Relaxed point defects in Be8Se3S5 (Cm)

Each is one defect in a periodic cell, named by the atoms that it adds and removes. Nearby atoms may have rearranged, and its site needn't be the most stable one. Unless it was free, the lattice is the bulk crystal's, which may come from another functional.

One interstitial S atom (Be48S31Se18, charge -2), loosely relaxed in r2SCAN:
97
Lattice="0.0002 0 -11.5762 -12.1621 0 0.0002 -6.0811 10.5342 0.0001" pbc="T T T"
Be -9.092 1.692 -11.546
Be -2.996 1.822 -11.521
Be -15.149 5.205 -11.515
Be -9.092 5.325 -11.544
Be -9.068 8.733 -11.544
Be -15.148 8.824 -11.546
Se -6.138 3.509 -9.485
Se -12.111 7.077 -9.485
Se -18.194 10.472 -9.489
Se -6.072 0.037 -9.436
S -9.144 1.723 -9.425
S -3.004 1.786 -9.395
Se -12.194 3.518 -9.401
S -15.17 5.228 -9.388
S -9.142 5.292 -9.421
Se -6.07 6.982 -9.431
S -15.153 8.765 -9.423
S -9.077 8.788 -9.419
Be -3.952 0.045 -8.731
Be -7.204 1.769 -8.655
Be -10.106 3.505 -8.736
Be -7.199 5.25 -8.658
Be -16.105 6.98 -8.732
Be -10.05 7.071 -8.661
Be -7.114 8.748 -8.655
Be -13.192 8.808 -8.653
Be -16.133 10.481 -8.662
Be -1.001 1.672 -8.584
Be -4.076 3.488 -8.566
Be -13.192 5.363 -8.562
S -12.821 1.231 -6.621
S -4.689 3.425 -6.612
S -12.902 5.837 -6.593
Se -3.982 0.084 -6.521
S -7.303 1.72 -6.545
Se -10.214 3.505 -6.525
S -7.274 5.273 -6.544
Se -16.132 6.93 -6.522
S -10.011 7.165 -6.529
S -7.025 8.623 -6.544
S -13.117 8.949 -6.545
S -16.085 10.384 -6.533
S -2.042 3.515 -6.419
Be -6.122 0.123 -5.884
Be -12.339 3.08 -5.882
Be -6.473 3.484 -5.877
Be -6.11 6.885 -5.876
Be -11.973 7.371 -5.877
Be -18.031 10.207 -5.882
Be -9.203 1.645 -5.785
Be -3.316 2.125 -5.785
Be -14.721 5.326 -5.774
Be -9.204 5.362 -5.777
Be -15.063 8.756 -5.785
Be -8.978 8.805 -5.776
Se -12.165 3.478 -3.659
Se -6.082 0.034 -3.648
S -9.136 1.723 -3.633
S -3.061 1.8 -3.637
Se -6.141 3.517 -3.626
S -15.143 5.275 -3.635
S -9.144 5.294 -3.632
Se -6.07 6.984 -3.646
Se -12.108 7.078 -3.623
S -15.156 8.777 -3.634
S -9.074 8.794 -3.631
Se -18.203 10.48 -3.626
Be -3.972 0.039 -2.969
Be -10.089 3.498 -2.968
Be -16.107 7.006 -2.967
Be -1.085 1.746 -2.896
Be -7.184 1.763 -2.858
Be -3.988 3.536 -2.9
Be -13.205 5.27 -2.888
Be -7.19 5.266 -2.861
Be -10.045 7.059 -2.868
Be -13.211 8.802 -2.857
Be -7.128 8.755 -2.861
Be -16.135 10.508 -2.867
S -1.027 1.743 -0.752
Se -4.024 0.009 -0.741
S -7.124 1.75 -0.748
Se -10.117 3.509 -0.74
S -4.037 3.524 -0.736
S -13.169 5.272 -0.748
S -7.125 5.276 -0.75
Se -16.182 7.017 -0.74
S -10.087 7.037 -0.738
S -13.179 8.795 -0.747
S -7.099 8.758 -0.749
S -16.175 10.52 -0.738
Be -6.136 0.013 -0.069
Be -6.099 3.515 -0.105
Be -12.133 7.041 -0.106
Be -6.133 7.008 -0.068
Be -18.225 10.511 -0.109
Be -12.229 3.505 -0.043

One interstitial S atom (Be48S31Se18, charge -1, atomic moments summing to 0.6 μB), relaxed in r2SCAN:
97
Lattice="0.0002 0 -11.5762 -12.1621 0 0.0002 -6.0811 10.5342 0.0001" pbc="T T T"
Be -9.087 1.697 -11.557
Be -2.982 1.807 -11.556
Be -9.086 5.326 -11.558
Be -15.15 5.212 -11.549
Be -9.067 8.725 -11.535
Be -15.148 8.833 -11.534
Se -6.218 3.518 -9.601
Se -6.076 0.034 -9.424
S -9.149 1.726 -9.429
S -3.007 1.778 -9.443
Se -12.193 3.515 -9.388
S -15.182 5.24 -9.426
S -9.146 5.297 -9.43
Se -6.078 7.001 -9.431
Se -12.136 7.057 -9.438
S -15.169 8.776 -9.409
S -9.09 8.781 -9.411
Se -18.218 10.503 -9.443
Be -4.144 3.507 -8.833
Be -3.953 0.041 -8.735
Be -7.205 1.771 -8.663
Be -10.088 3.512 -8.73
Be -7.2 5.265 -8.676
Be -16.12 6.987 -8.743
Be -10.056 7.056 -8.657
Be -16.142 10.501 -8.657
Be -1.053 1.71 -8.598
Be -13.22 5.318 -8.593
Be -13.209 8.807 -8.643
Be -7.132 8.761 -8.645
S -4.738 3.298 -6.965
S -7.235 5.297 -6.555
Se -3.968 0.041 -6.509
S -12.918 1.442 -6.529
S -7.279 1.721 -6.539
Se -10.185 3.51 -6.521
S -12.921 5.591 -6.524
Se -16.144 6.948 -6.519
S -10.029 7.107 -6.526
S -7.045 8.695 -6.532
S -13.125 8.859 -6.53
S -16.129 10.427 -6.526
S -2.548 3.531 -6.326
Be -6.121 0.087 -5.874
Be -12.414 3.518 -5.904
Be -6.373 3.52 -5.911
Be -6.119 6.941 -5.871
Be -18.086 10.328 -5.855
Be -9.186 1.662 -5.772
Be -9.158 5.341 -5.777
Be -11.99 7.232 -5.849
Be -15.094 8.782 -5.769
Be -9.011 8.754 -5.768
Be -2.658 1.651 -5.656
Be -14.822 5.389 -5.645
Se -6.06 0.022 -3.652
Se -12.181 3.515 -3.656
Se -6.064 3.515 -3.682
Se -6.058 7.008 -3.651
S -9.123 1.736 -3.635
S -2.978 1.72 -3.573
S -15.136 5.312 -3.565
S -9.115 5.284 -3.639
Se -12.101 7.067 -3.605
S -15.149 8.791 -3.625
S -9.068 8.763 -3.623
Se -18.186 10.496 -3.609
Be -10.079 3.513 -2.978
Be -7.156 1.764 -2.896
Be -3.941 3.516 -2.921
Be -7.153 5.266 -2.894
Be -16.117 7.044 -2.934
Be -10.029 7.036 -2.855
Be -16.115 10.522 -2.855
Be -10.036 10.518 -2.941
Be -1.03 1.745 -2.839
Be -13.189 5.288 -2.832
Be -13.203 8.805 -2.848
Be -7.124 8.762 -2.849
S -7.124 1.74 -0.791
S -4.026 3.512 -0.769
S -7.123 5.288 -0.791
S -13.159 1.751 -0.728
Se -10.117 3.514 -0.744
S -13.162 5.279 -0.721
Se -16.188 7.032 -0.725
S -10.093 7.034 -0.725
S -13.178 8.791 -0.734
S -7.098 8.773 -0.737
S -16.175 10.525 -0.726
Se -10.107 10.528 -0.73
Be -6.122 3.514 -0.195
Be -6.137 0.013 -0.068
Be -12.137 7.041 -0.077
Be -6.138 7.016 -0.073
Be -18.218 10.52 -0.08
Be -12.219 3.514 -0.036

One interstitial Se atom (Be48S30Se19, charge -2), loosely relaxed in r2SCAN:
97
Lattice="0.0002 0 -11.5762 -12.1621 0 0.0002 -6.0811 10.5342 0.0001" pbc="T T T"
Be -9.092 1.69 -11.544
Be -2.997 1.82 -11.527
Be -15.149 5.207 -11.52
Be -9.093 5.326 -11.543
Be -9.067 8.732 -11.542
Be -15.147 8.825 -11.543
Se -6.134 3.507 -9.486
Se -12.11 7.076 -9.483
Se -18.192 10.468 -9.496
Se -6.072 0.039 -9.436
S -9.145 1.72 -9.425
S -3.002 1.779 -9.406
Se -12.187 3.517 -9.417
S -15.173 5.232 -9.398
S -9.14 5.292 -9.421
Se -6.069 6.981 -9.432
S -15.152 8.764 -9.422
S -9.076 8.788 -9.418
Be -3.951 0.046 -8.737
Be -7.204 1.772 -8.656
Be -10.105 3.504 -8.743
Be -7.197 5.247 -8.66
Be -16.103 6.979 -8.736
Be -10.05 7.071 -8.663
Be -7.112 8.747 -8.658
Be -13.189 8.808 -8.654
Be -16.133 10.477 -8.661
Be -0.993 1.671 -8.585
Be -4.061 3.485 -8.55
Be -13.195 5.356 -8.55
S -12.78 1.21 -6.626
S -4.732 3.406 -6.602
S -12.899 5.88 -6.585
Se -3.984 0.071 -6.522
S -7.314 1.717 -6.544
Se -10.196 3.509 -6.529
Se -2.046 3.511 -6.496
S -7.283 5.277 -6.545
Se -16.141 6.943 -6.522
S -10.005 7.17 -6.53
S -7.025 8.616 -6.545
S -13.112 8.961 -6.546
S -16.078 10.374 -6.531
Be -6.127 0.131 -5.883
Be -12.263 3.023 -5.868
Be -6.51 3.485 -5.869
Be -6.116 6.88 -5.873
Be -11.956 7.4 -5.871
Be -18.017 10.181 -5.879
Be -9.205 1.637 -5.783
Be -3.408 2.09 -5.758
Be -14.711 5.415 -5.751
Be -9.206 5.371 -5.772
Be -15.052 8.758 -5.783
Be -8.971 8.802 -5.771
Se -12.162 3.473 -3.661
Se -6.083 0.038 -3.647
S -9.138 1.722 -3.632
S -3.073 1.799 -3.634
Se -6.151 3.519 -3.624
S -15.142 5.285 -3.633
S -9.147 5.297 -3.629
Se -6.069 6.982 -3.645
Se -12.103 7.087 -3.621
S -15.154 8.778 -3.633
S -9.073 8.796 -3.629
Se -18.202 10.475 -3.627
Be -3.977 0.036 -2.962
Be -10.087 3.497 -2.964
Be -16.107 7.013 -2.96
Be -1.086 1.742 -2.903
Be -7.187 1.763 -2.854
Be -3.996 3.54 -2.903
Be -13.201 5.275 -2.894
Be -7.194 5.269 -2.856
Be -10.044 7.062 -2.863
Be -13.211 8.805 -2.853
Be -7.127 8.752 -2.86
Be -16.135 10.507 -2.866
S -1.027 1.741 -0.76
S -13.168 5.274 -0.754
S -7.1 8.757 -0.75
Se -4.027 0.007 -0.739
S -7.125 1.749 -0.747
Se -10.114 3.509 -0.74
S -4.039 3.525 -0.741
S -7.127 5.277 -0.748
Se -16.185 7.02 -0.737
S -10.086 7.038 -0.735
S -13.18 8.796 -0.745
S -16.173 10.519 -0.739
Be -6.138 0.012 -0.067
Be -12.227 3.506 -0.054
Be -6.102 3.516 -0.105
Be -12.132 7.041 -0.104
Be -6.135 7.008 -0.068
Be -18.224 10.508 -0.114

One interstitial Se atom (Be48S30Se19, charge -1, atomic moments summing to 0.7 μB), loosely relaxed in r2SCAN:
97
Lattice="0.0002 0 -11.5762 -12.1621 0 0.0002 -6.0811 10.5342 0.0001" pbc="T T T"
Be -9.091 1.698 -11.556
Be -2.99 1.812 -11.552
Be -9.087 5.328 -11.552
Be -15.153 5.218 -11.532
Be -9.065 8.727 -11.545
Be -15.148 8.837 -11.541
Se -6.149 3.513 -9.529
Se -18.193 10.485 -9.485
Se -6.071 0.034 -9.422
S -9.138 1.725 -9.431
S -2.984 1.753 -9.431
Se -12.172 3.524 -9.423
S -15.176 5.231 -9.405
S -9.121 5.29 -9.428
Se -6.066 6.998 -9.429
Se -12.114 7.059 -9.447
S -15.151 8.773 -9.419
S -9.072 8.771 -9.422
Be -16.105 6.992 -8.752
Be -3.945 0.016 -8.749
Be -7.201 1.77 -8.653
Be -4.058 3.441 -8.684
Be -10.075 3.51 -8.744
Be -7.175 5.259 -8.671
Be -10.033 7.051 -8.66
Be -7.115 8.763 -8.653
Be -16.131 10.494 -8.662
Be -0.977 1.692 -8.618
Be -13.194 5.326 -8.597
Be -13.196 8.8 -8.649
S -4.779 3.045 -6.777
S -12.776 1.457 -6.629
S -7.303 1.686 -6.523
Se -10.119 3.522 -6.529
Se -2.432 3.575 -6.465
S -7.184 5.291 -6.548
S -12.853 5.62 -6.527
Se -16.135 6.966 -6.529
S -9.986 7.102 -6.525
S -7.018 8.698 -6.54
S -13.124 8.833 -6.534
S -16.101 10.401 -6.531
Se -10.062 10.475 -6.525
Be -6.136 0.039 -5.88
Be -12.278 3.409 -5.922
Be -6.096 6.953 -5.86
Be -18.066 10.348 -5.885
Be -9.202 1.636 -5.768
Be -6.447 3.498 -5.836
Be -9.117 5.345 -5.772
Be -11.942 7.253 -5.841
Be -8.964 8.734 -5.755
Be -15.08 8.776 -5.766
Be -3.402 1.868 -5.683
Be -14.774 5.488 -5.656
Se -6.087 0.025 -3.651
Se -12.186 3.516 -3.677
S -9.137 1.737 -3.632
S -3.084 1.773 -3.608
Se -6.117 3.533 -3.631
S -15.145 5.319 -3.581
S -9.124 5.296 -3.634
Se -6.066 7.013 -3.642
Se -12.102 7.078 -3.604
S -15.161 8.797 -3.625
S -9.075 8.779 -3.621
Se -18.211 10.51 -3.635
Be -10.089 3.515 -2.978
Be -3.989 0.002 -2.945
Be -7.18 1.765 -2.868
Be -1.079 1.758 -2.911
Be -3.984 3.545 -2.888
Be -7.178 5.287 -2.861
Be -16.12 7.049 -2.934
Be -10.033 7.05 -2.852
Be -7.13 8.776 -2.856
Be -16.14 10.529 -2.863
Be -13.196 5.293 -2.849
Be -13.218 8.807 -2.844
S -7.122 1.751 -0.762
S -1.022 1.757 -0.772
Se -10.116 3.517 -0.752
S -7.121 5.289 -0.76
S -4.033 3.526 -0.745
S -13.169 5.284 -0.733
Se -16.189 7.034 -0.725
S -10.092 7.036 -0.727
S -13.178 8.794 -0.734
S -7.098 8.774 -0.748
S -16.177 10.528 -0.739
Se -10.112 10.532 -0.734
Be -6.139 0.015 -0.063
Be -12.224 3.516 -0.064
Be -6.108 3.522 -0.139
Be -12.135 7.042 -0.084
Be -6.137 7.024 -0.068
Be -18.224 10.525 -0.112

One interstitial Be atom (Be49S30Se18, charge +2), loosely relaxed in r2SCAN:
97
Lattice="0.0002 0 -11.5762 -12.1621 0 0.0002 -6.0811 10.5342 0.0001" pbc="T T T"
Be -3.023 5.237 -11.551
Be -9.075 1.703 -11.548
Be -9.086 5.341 -11.543
Be -9.102 8.707 -11.549
Be -15.162 8.825 -11.543
Be -1.062 1.755 -10.362
Se -6.086 0.004 -9.429
Se -0.016 0.018 -9.402
S -9.092 1.743 -9.417
S -2.981 1.773 -9.421
Se -12.19 3.501 -9.409
Se -6.066 3.517 -9.416
S -9.119 5.278 -9.412
S -3.05 5.279 -9.419
Se -12.168 7.014 -9.412
Se -6.1 7.042 -9.425
S -9.131 8.741 -9.419
S -15.201 8.813 -9.411
Be -9.992 3.497 -8.728
Be -16.163 7.055 -8.73
Be -10.084 10.466 -8.738
Be -9.994 0.027 -8.624
Be -7.136 1.762 -8.624
Be -4.008 3.599 -8.629
Be -13.305 5.323 -8.617
Be -7.162 5.278 -8.627
Be -10.087 7.002 -8.628
Be -7.222 8.736 -8.618
Be -13.243 8.785 -8.627
Be -1.081 1.771 -8.328
S -10.118 0.007 -6.515
Se -4.041 0.005 -6.535
S -7.115 1.765 -6.522
Se -10.121 3.518 -6.528
S -4.041 3.523 -6.519
S -13.202 5.28 -6.523
S -7.118 5.272 -6.524
Se -16.206 7.035 -6.523
S -10.123 7.027 -6.51
S -13.196 8.785 -6.523
S -7.118 8.784 -6.524
S -1.031 1.761 -6.369
Be -6.16 0.006 -5.858
Be -6.096 3.52 -5.86
Be -12.162 7.04 -5.856
Be -6.151 7.019 -5.854
Be -9.085 1.705 -5.754
Be -12.209 3.566 -5.829
Be -3.017 5.225 -5.755
Be -9.087 5.336 -5.755
Be -9.096 8.721 -5.756
Be -15.165 8.834 -5.755
Be -6.055 10.489 -5.834
Be -3.069 1.82 -5.738
Se -6.101 0.004 -3.642
S -9.116 1.744 -3.627
S -3.065 1.78 -3.619
Se -12.17 3.542 -3.621
Se -6.089 3.52 -3.629
S -9.119 5.287 -3.626
S -3.042 5.261 -3.629
Se -12.165 7.034 -3.625
Se -6.101 7.025 -3.639
S -15.198 8.803 -3.627
S -9.121 8.763 -3.629
Se -6.072 10.517 -3.612
Be -1.089 1.763 -3.065
Be -10.048 3.517 -2.967
Be -16.157 7.037 -2.968
Be -10.085 10.519 -2.977
Be -10.049 0.006 -2.87
Be -7.161 1.762 -2.86
Be -4.012 3.543 -2.878
Be -13.263 5.299 -2.862
Be -7.17 5.276 -2.855
Be -10.078 7.023 -2.867
Be -13.249 8.788 -2.854
Be -7.179 8.763 -2.863
S -1.037 1.766 -0.767
S -10.105 0.002 -0.726
S -7.116 1.764 -0.74
Se -10.107 3.518 -0.737
S -4.06 3.542 -0.735
S -13.211 5.298 -0.738
S -7.122 5.272 -0.735
Se -16.208 7.035 -0.743
S -10.125 7.024 -0.729
S -13.199 8.785 -0.735
S -7.126 8.768 -0.738
Se -10.137 10.519 -0.748
Be -12.189 3.61 -0.155
Be -6.027 10.436 -0.16
Be -6.172 0.005 -0.07
Be -3.139 1.822 -0.084
Be -6.11 3.521 -0.074
Be -12.159 7.048 -0.071
Be -6.148 7.01 -0.068

S in place of one Be atom (Be47S31Se18, charge +2), loosely relaxed in r2SCAN:
96
Lattice="0.0002 0 -11.5762 -12.1621 0 0.0002 -6.0811 10.5342 0.0001" pbc="T T T"
Be -9.095 1.694 -11.564
Be -15.159 5.234 -11.56
Be -9.082 5.3 -11.561
Be -15.173 8.838 -11.565
S -2.912 2.071 -9.453
S -8.983 8.449 -9.462
Se -6.257 0.004 -9.415
S -9.118 1.716 -9.417
Se -12.161 3.521 -9.439
Se -6.062 3.513 -9.415
S -9.101 5.216 -9.421
S -15.172 5.323 -9.419
Se -12.14 7.018 -9.414
Se -6.068 7.002 -9.437
S -15.184 8.82 -9.419
Se -6.1 10.527 -9.415
S -4.03 0.022 -8.773
Be -10.056 3.48 -8.733
Be -16.13 7.046 -8.735
Be -13.173 1.776 -8.607
Be -7.219 1.867 -8.574
Be -4.004 3.666 -8.611
Be -13.234 5.271 -8.629
Be -7.161 5.268 -8.63
Be -10.079 6.881 -8.616
Be -13.288 8.67 -8.571
Be -7.099 8.744 -8.615
Be -16.165 10.532 -8.631
S -10.128 0 -6.51
S -7.136 1.78 -6.501
S -1.034 1.753 -6.517
Se -10.129 3.505 -6.524
S -4.046 3.542 -6.503
S -13.197 5.268 -6.523
S -7.118 5.266 -6.523
Se -16.208 7.031 -6.525
S -10.127 6.995 -6.505
S -13.214 8.756 -6.499
S -7.115 8.779 -6.521
Se -4.106 0.005 -6.429
Be -6.283 0.002 -5.834
Be -12.23 3.523 -5.847
Be -6.089 3.538 -5.834
Be -12.167 6.996 -5.834
Be -6.148 7.01 -5.848
Be -9.046 8.619 -5.75
Be -18.239 10.531 -5.842
Be -9.124 1.7 -5.738
Be -2.969 1.913 -5.746
Be -15.163 5.237 -5.742
Be -9.084 5.297 -5.743
Be -15.205 8.833 -5.737
Se -12.154 -0.001 -3.625
Se -6.076 0 -3.63
S -9.112 1.735 -3.62
S -3.034 1.768 -3.63
Se -12.173 3.513 -3.639
Se -6.078 3.517 -3.619
S -15.19 5.256 -3.625
S -9.109 5.276 -3.626
Se -12.159 7.017 -3.619
Se -6.092 7.019 -3.64
S -15.193 8.799 -3.62
S -9.115 8.766 -3.634
Be -10.065 3.509 -2.964
Be -16.145 7.026 -2.964
Be -10.066 0.001 -2.857
Be -3.968 0 -2.939
Be -7.166 1.771 -2.861
Be -1.064 1.759 -2.865
Be -3.992 3.533 -2.873
Be -10.073 7.003 -2.874
Be -13.246 8.767 -2.86
Be -7.145 8.777 -2.866
Be -13.244 5.263 -2.85
Be -7.163 5.274 -2.849
S -7.097 8.773 -0.751
S -10.117 0 -0.725
S -7.105 1.758 -0.735
S -1.018 1.758 -0.748
Se -10.113 3.503 -0.747
S -4.037 3.534 -0.74
S -13.188 5.27 -0.737
S -7.108 5.264 -0.736
Se -16.191 7.031 -0.747
S -10.118 6.999 -0.744
S -13.185 8.777 -0.734
Se -10.087 10.532 -0.665
Be -6.141 0 -0.161
Be -12.217 3.515 -0.089
Be -6.075 3.522 -0.088
Be -12.153 7.011 -0.087
Be -6.134 7.015 -0.087
Be -6.079 10.531 -0.085
Be -2.978 1.875 -0.026
Be -9.053 8.649 -0.017

S in place of one Be atom (Be47S31Se18, charge -2), loosely relaxed in r2SCAN:
96
Lattice="0.0002 0 -11.5762 -12.1621 0 0.0002 -6.0811 10.5342 0.0001" pbc="T T T"
Be -2.996 1.805 -11.529
Be -15.159 5.194 -11.537
Be -9.089 5.331 -11.546
Be -9.089 8.714 -11.534
Be -15.154 8.775 -11.522
S -8.905 2.114 -9.616
S -15.144 8.592 -9.511
Se -6.168 10.493 -9.463
Se -6.124 0 -9.427
S -3.04 1.764 -9.405
Se -12.153 3.485 -9.426
Se -5.982 3.566 -9.42
S -15.153 5.197 -9.414
S -9.089 5.382 -9.422
Se -12.134 7.011 -9.401
Se -6.083 7.027 -9.413
S -9.153 8.767 -9.413
Be -4.011 0.003 -8.76
Be -10.029 3.62 -8.792
Be -16.099 6.986 -8.789
Be -1.059 1.679 -8.671
Be -7.102 1.823 -8.668
Be -13.212 5.248 -8.654
Be -13.322 8.761 -8.667
Be -7.183 8.81 -8.674
Be -3.936 3.505 -8.648
Be -7.138 5.287 -8.649
Be -10.071 7.056 -8.648
S -9.636 0.65 -7.885
Se -10.11 3.593 -6.551
S -1.01 1.723 -6.521
S -7.006 1.823 -6.541
S -3.995 3.497 -6.507
S -13.182 5.26 -6.527
S -7.104 5.267 -6.523
S -10.13 7.034 -6.507
Se -4.031 6.966 -6.53
S -7.155 8.747 -6.522
S -13.226 8.778 -6.518
Se -10.12 10.527 -6.527
Be -9.097 1.646 -6.256
S -16.321 10.331 -6.032
Be -6.163 0.011 -5.875
Be -12.207 3.494 -5.875
Be -6.035 3.53 -5.851
Be -12.172 7.033 -5.871
Be -6.144 7.014 -5.867
Be -2.981 1.796 -5.764
Be -15.153 5.187 -5.763
Be -9.082 5.342 -5.75
Be -9.102 8.71 -5.759
Be -6.179 10.469 -5.763
Be -15.164 8.712 -5.636
S -9.091 1.747 -3.576
S -3.034 1.759 -3.624
Se -12.166 3.49 -3.649
Se -6.059 3.518 -3.622
S -3.016 5.226 -3.624
S -9.097 5.286 -3.622
Se -12.15 7.005 -3.628
Se -6.086 7.021 -3.64
S -9.123 8.75 -3.62
Se -12.178 10.526 -3.648
S -15.167 8.733 -3.524
Se -6.124 10.518 -3.53
Be -10.039 3.481 -2.971
Be -10.076 10.525 -2.959
Be -7.175 1.76 -2.857
Be -3.979 3.5 -2.858
Be -13.227 5.246 -2.852
Be -16.143 6.982 -2.93
Be -10.065 7.01 -2.86
Be -10.042 0.028 -2.812
Be -1.093 1.76 -2.821
Be -7.15 5.268 -2.848
Be -13.215 8.761 -2.823
Be -7.18 8.755 -2.817
S -7.063 1.757 -0.761
Se -10.133 3.545 -0.769
S -1.036 1.765 -0.725
S -4.017 3.499 -0.73
S -13.187 5.268 -0.736
S -7.112 5.253 -0.733
S -10.118 7.024 -0.731
Se -4.054 6.979 -0.741
S -7.126 8.743 -0.726
S -13.164 8.766 -0.732
S -16.186 10.526 -0.69
Se -10.109 10.531 -0.737
Be -12.224 3.51 -0.058
Be -6.056 3.504 -0.067
Be -12.154 7.021 -0.052
Be -12.224 10.531 -0.06
Be -9.058 1.736 -0.039
Be -6.152 7.003 -0.045
Be -6.109 10.515 -0.025

S in place of one Be atom (Be47S31Se18, charge -4), loosely relaxed in r2SCAN:
96
Lattice="0.0002 0 -11.5762 -12.1621 0 0.0002 -6.0811 10.5342 0.0001" pbc="T T T"
Be -9.133 5.27 -11.551
Be -15.109 5.172 -11.53
Be -9.205 8.701 -11.534
Be -7.013 0.185 -11.436
S -8.961 0.442 -11.322
Se -12.096 0.027 -9.533
Be -9.789 0.169 -9.532
Se -6.142 0.058 -9.371
S -3.004 1.777 -9.425
Se -6.027 3.547 -9.385
Se -12.142 3.552 -9.413
S -15.16 5.239 -9.382
S -9.104 5.354 -9.372
Se -6.081 7.035 -9.416
Se -12.134 7.054 -9.394
S -15.181 8.66 -9.376
S -9.113 8.8 -9.389
S -9.066 2.01 -8.954
Be -4.01 0.03 -8.776
Be -1.028 1.771 -8.7
Be -16.135 7.003 -8.707
Be -7.112 8.83 -8.689
Be -3.951 3.52 -8.65
Be -10.069 3.641 -8.579
Be -13.218 5.288 -8.633
Be -7.151 5.294 -8.629
Be -10.045 7.071 -8.63
Be -13.275 8.804 -8.631
Be -7.154 1.837 -8.498
S -13.183 1.807 -6.576
S -7.101 8.802 -6.565
Se -4.02 0.029 -6.531
S -4.007 3.534 -6.504
S -13.189 5.308 -6.505
S -7.117 5.297 -6.501
Se -16.206 7.02 -6.497
S -10.105 7.066 -6.485
S -13.178 8.8 -6.511
S -10.104 0.023 -6.431
S -7.059 1.8 -6.393
Se -10.147 3.609 -6.369
Be -12.125 0.043 -5.947
Be -6.124 0.016 -5.814
Be -2.982 1.831 -5.76
Be -12.242 3.555 -5.806
Be -6.05 3.556 -5.826
Be -12.156 7.065 -5.841
Be -6.146 7.054 -5.84
Be -15.183 8.881 -5.766
Be -9.11 1.696 -5.689
Be -15.159 5.233 -5.732
Be -9.088 5.377 -5.675
Be -9.063 8.76 -5.742
Se -0.122 0.066 -3.787
S -15.147 8.76 -3.681
S -9.104 1.743 -3.551
S -3.05 1.798 -3.629
Se -12.177 3.533 -3.6
Se -6.04 3.589 -3.633
S -15.167 5.261 -3.612
S -9.092 5.313 -3.565
Se -12.137 7.026 -3.622
Se -6.077 7.063 -3.621
S -9.094 8.767 -3.621
Se -12.14 10.532 -3.633
Be -16.256 10.497 -3.027
Be -1.104 1.784 -2.858
Be -16.132 7.039 -2.907
Be -10.038 10.528 -2.885
Be -7.094 1.8 -2.847
Be -10.052 3.522 -2.841
Be -3.966 3.536 -2.823
Be -13.227 5.283 -2.815
Be -7.141 5.311 -2.803
Be -10.055 7.049 -2.823
Be -13.225 8.793 -2.839
Be -7.086 8.83 -2.776
S -16.907 9.725 -1.334
S -6.673 1.894 -0.918
S -1.017 1.764 -0.763
S -13.183 8.713 -0.78
Se -10.069 3.473 -0.691
S -3.921 3.522 -0.703
S -13.159 5.259 -0.712
S -7.115 5.263 -0.703
Se -4.027 6.874 -0.709
S -10.166 6.993 -0.704
S -7.319 8.638 -0.688
Se -10.081 10.508 -0.72
Be -6.257 10.416 -0.206
Be -12.124 3.51 -0.095
Be -5.985 3.546 -0.083
Be -12.177 7.03 -0.085
Be -6.147 6.991 -0.078
Be -15.265 9.015 -0.123
Be -2.984 1.751 -0.016

S in place of one Be atom (Be47S31Se18, charge -1, atomic moments summing to 0.6 μB), loosely relaxed in r2SCAN:
96
Lattice="0.0002 0 -11.5762 -12.1621 0 0.0002 -6.0811 10.5342 0.0001" pbc="T T T"
Be -2.993 1.804 -11.536
Be -15.154 5.193 -11.54
Be -9.076 5.335 -11.548
Be -9.076 8.717 -11.533
Be -15.13 8.762 -11.529
S -8.923 2.096 -9.646
S -15.122 8.585 -9.517
S -3.027 1.758 -9.41
Se -12.14 3.492 -9.422
Se -5.997 3.546 -9.418
S -15.153 5.19 -9.416
S -9.085 5.369 -9.419
Se -12.113 7.004 -9.411
Se -6.068 7.02 -9.417
S -9.114 8.776 -9.408
Se -12.199 10.53 -9.429
Se -6.136 10.507 -9.449
Be -4.001 0.002 -8.758
Be -10.018 3.598 -8.78
Be -16.087 6.981 -8.794
Be -1.059 1.715 -8.656
Be -7.129 1.806 -8.689
Be -3.942 3.496 -8.65
Be -13.21 5.252 -8.655
Be -7.136 5.281 -8.653
Be -13.294 8.739 -8.686
Be -10.052 7.054 -8.65
Be -7.15 8.781 -8.643
S -9.92 0.629 -8.037
S -1.022 1.733 -6.518
S -7.135 1.754 -6.542
Se -10.1 3.543 -6.522
S -4.029 3.491 -6.513
S -13.191 5.258 -6.53
S -7.109 5.26 -6.531
S -10.121 7.03 -6.511
Se -4.034 6.987 -6.535
S -13.22 8.767 -6.535
S -7.128 8.764 -6.508
Se -10.128 10.527 -6.529
S -16.286 10.429 -6.069
Be -12.216 3.503 -5.873
Be -6.084 3.497 -5.876
Be -12.169 7.023 -5.875
Be -6.142 7.007 -5.862
Be -12.251 10.525 -5.881
Be -2.998 1.8 -5.763
Be -3.005 5.189 -5.765
Be -9.085 5.336 -5.755
Be -9.098 8.712 -5.756
Be -9.112 1.705 -5.718
Be -15.151 8.729 -5.672
Be -6.182 10.505 -5.738
Se -12.172 3.497 -3.651
Se -12.172 10.522 -3.657
S -9.096 1.758 -3.573
S -3.031 1.761 -3.625
Se -6.062 3.511 -3.642
S -3.019 5.23 -3.628
S -9.098 5.294 -3.628
Se -12.149 7.007 -3.635
Se -6.087 7.02 -3.64
S -15.175 8.749 -3.557
S -9.116 8.754 -3.619
Se -6.119 10.521 -3.526
Be -10.065 3.534 -2.97
Be -10.067 10.527 -2.958
Be -7.131 1.756 -2.864
Be -3.977 3.501 -2.864
Be -13.231 5.255 -2.852
Be -7.149 5.265 -2.852
Be -16.146 6.984 -2.94
Be -10.065 7.02 -2.86
Be -1.093 1.766 -2.817
Be -13.216 8.762 -2.837
Be -7.177 8.751 -2.812
Be -16.141 10.527 -2.812
S -7.057 1.757 -0.777
Se -10.128 3.55 -0.778
S -1.023 1.761 -0.719
S -4.014 3.499 -0.735
S -13.182 5.268 -0.737
S -7.102 5.252 -0.738
S -10.104 7.027 -0.731
Se -4.042 6.982 -0.748
S -13.155 8.765 -0.747
S -7.107 8.755 -0.716
S -16.167 10.526 -0.702
Se -10.103 10.528 -0.738
Be -9.047 1.747 -0.074
Be -12.22 3.514 -0.06
Be -6.051 3.506 -0.075
Be -12.142 7.02 -0.062
Be -6.138 7.002 -0.052
Be -18.224 10.523 -0.06
Be -12.218 10.525 -0.067
